Relaxed structures: R-3m Sb2Te3(0001) on P-3m1 ZrSe2(0001)

3 cells of Sb2Te3(0001) on 4 of ZrSe2(0001), with [1-100] along [11-20]; the film is strained by +2.4% and +2.4% in the plane and −3.0% along its normal. The learned potential PET-MAD placed the film on the substrate, for up to three pairs of terminations. DFT then relaxed up to 6 Å on each side of the interface, with the rest of the substrate held and the rest of the film rigid, and the same atoms of each slab alone.

The interface (18 Sb, 32 Se, 27 Te and 16 Zr atoms), relaxed in r2SCAN+rVV10:
93
Lattice="7.5918 0 0 -3.7959 6.5747 0 0 0 67.2" pbc="T T F"
Se 1.899 1.095 7.465
Se 5.695 1.095 7.465
Se 0.001 4.383 7.465
Se 3.797 4.383 7.465
Zr 1.893 3.279 9.027
Zr 5.689 3.279 9.027
Zr -0.005 6.566 9.027
Zr 3.791 6.566 9.027
Se -0.002 2.193 10.584
Se 3.794 2.193 10.584
Se -1.899 5.48 10.584
Se 1.897 5.48 10.584
Se 1.898 1.096 13.603
Se 5.694 1.096 13.603
Se 0 4.383 13.603
Se 3.796 4.383 13.603
Zr 0 0 15.171
Zr 3.796 0 15.171
Zr -1.898 3.287 15.171
Zr 1.898 3.287 15.171
Se 0 2.192 16.738
Se 3.796 2.192 16.738
Se -1.898 5.479 16.738
Se 1.898 5.479 16.738
Se 1.898 1.096 19.795
Se 5.694 1.096 19.795
Se 0 4.383 19.795
Se 3.796 4.383 19.795
Zr 0 0 21.363
Zr 3.796 0 21.363
Zr -1.898 3.287 21.363
Zr 1.898 3.287 21.363
Se 0 2.192 22.93
Se 3.796 2.192 22.93
Se -1.898 5.479 22.93
Se 1.898 5.479 22.93
Se 1.904 1.092 25.936
Se 5.696 1.097 25.942
Se 0.001 4.377 25.946
Se 3.801 4.375 25.941
Zr 1.903 3.276 27.505
Zr 5.694 3.285 27.509
Zr -3.793 6.571 27.502
Zr 0.005 6.571 27.504
Se -0.006 2.186 29.074
Se 3.798 2.184 29.089
Se -1.892 5.489 29.073
Se 1.908 5.465 29.056
Te 1.502 1.938 32.447
Te -2.348 4.106 32.451
Te 1.45 6.373 32.469
Sb 3.994 1.953 34.115
Sb 0.2 4.136 34.099
Sb -3.587 6.332 34.096
Te -1.047 1.949 36.044
Te 2.72 4.154 36.048
Te -1.07 6.313 36.045
Sb 1.469 1.948 37.98
Sb -2.327 4.139 37.98
Sb 1.469 6.331 37.98
Te 3.997 1.948 39.636
Te 0.201 4.14 39.636
Te -3.595 6.332 39.636
Te -1.063 1.948 42.542
Te 2.733 4.14 42.542
Te -1.063 6.331 42.542
Sb 1.468 1.948 44.196
Sb -2.328 4.14 44.196
Sb 1.468 6.331 44.196
Te 3.998 1.948 46.122
Te 0.202 4.14 46.122
Te -3.594 6.332 46.122
Sb -1.061 1.948 48.049
Sb 2.735 4.139 48.049
Sb -1.061 6.331 48.049
Te 1.466 1.948 49.705
Te -2.33 4.14 49.705
Te 1.466 6.332 49.705
Te 3.998 1.948 52.61
Te 0.202 4.14 52.61
Te -3.593 6.331 52.61
Sb -1.062 1.948 54.264
Sb 2.734 4.14 54.264
Sb -1.062 6.331 54.264
Te 1.467 1.948 56.188
Te -2.329 4.139 56.188
Te 1.467 6.331 56.188
Sb 4.002 1.946 58.126
Sb 0.206 4.137 58.126
Sb -3.59 6.329 58.126
Te -1.061 1.946 59.777
Te 2.735 4.137 59.777
Te -1.061 6.329 59.777

The strained slab of R-3m Sb2Te3(0001) alone (18 Sb and 27 Te atoms), relaxed in r2SCAN+rVV10:
45
Lattice="7.5918 0 0 -3.7959 6.5747 0 0 0 40.32" pbc="T T F"
Te 1.463 1.943 6.507
Te -2.33 4.135 6.509
Te 1.464 6.323 6.506
Sb 3.997 1.947 8.154
Sb 0.202 4.14 8.157
Sb -3.597 6.332 8.156
Te -1.065 1.946 10.093
Te 2.733 4.135 10.093
Te -1.065 6.329 10.092
Sb 1.47 1.944 12.017
Sb -2.326 4.135 12.017
Sb 1.47 6.327 12.017
Te 3.997 1.944 13.673
Te 0.201 4.136 13.673
Te -3.595 6.327 13.673
Te -1.062 1.944 16.578
Te 2.733 4.136 16.578
Te -1.063 6.327 16.578
Sb 1.469 1.944 18.233
Sb -2.327 4.136 18.233
Sb 1.469 6.327 18.233
Te 3.998 1.944 20.158
Te 0.202 4.136 20.158
Te -3.594 6.327 20.158
Sb -1.061 1.944 22.085
Sb 2.735 4.135 22.085
Sb -1.061 6.327 22.085
Te 1.467 1.944 23.741
Te -2.329 4.136 23.741
Te 1.467 6.327 23.741
Te 3.999 1.944 26.646
Te 0.203 4.136 26.646
Te -3.593 6.327 26.646
Sb -1.062 1.944 28.301
Sb 2.734 4.136 28.301
Sb -1.062 6.327 28.301
Te 1.467 1.943 30.225
Te -2.329 4.135 30.225
Te 1.467 6.327 30.225
Sb 4.002 1.941 32.162
Sb 0.206 4.133 32.162
Sb -3.59 6.324 32.162
Te -1.061 1.941 33.814
Te 2.735 4.133 33.814
Te -1.06 6.324 33.814
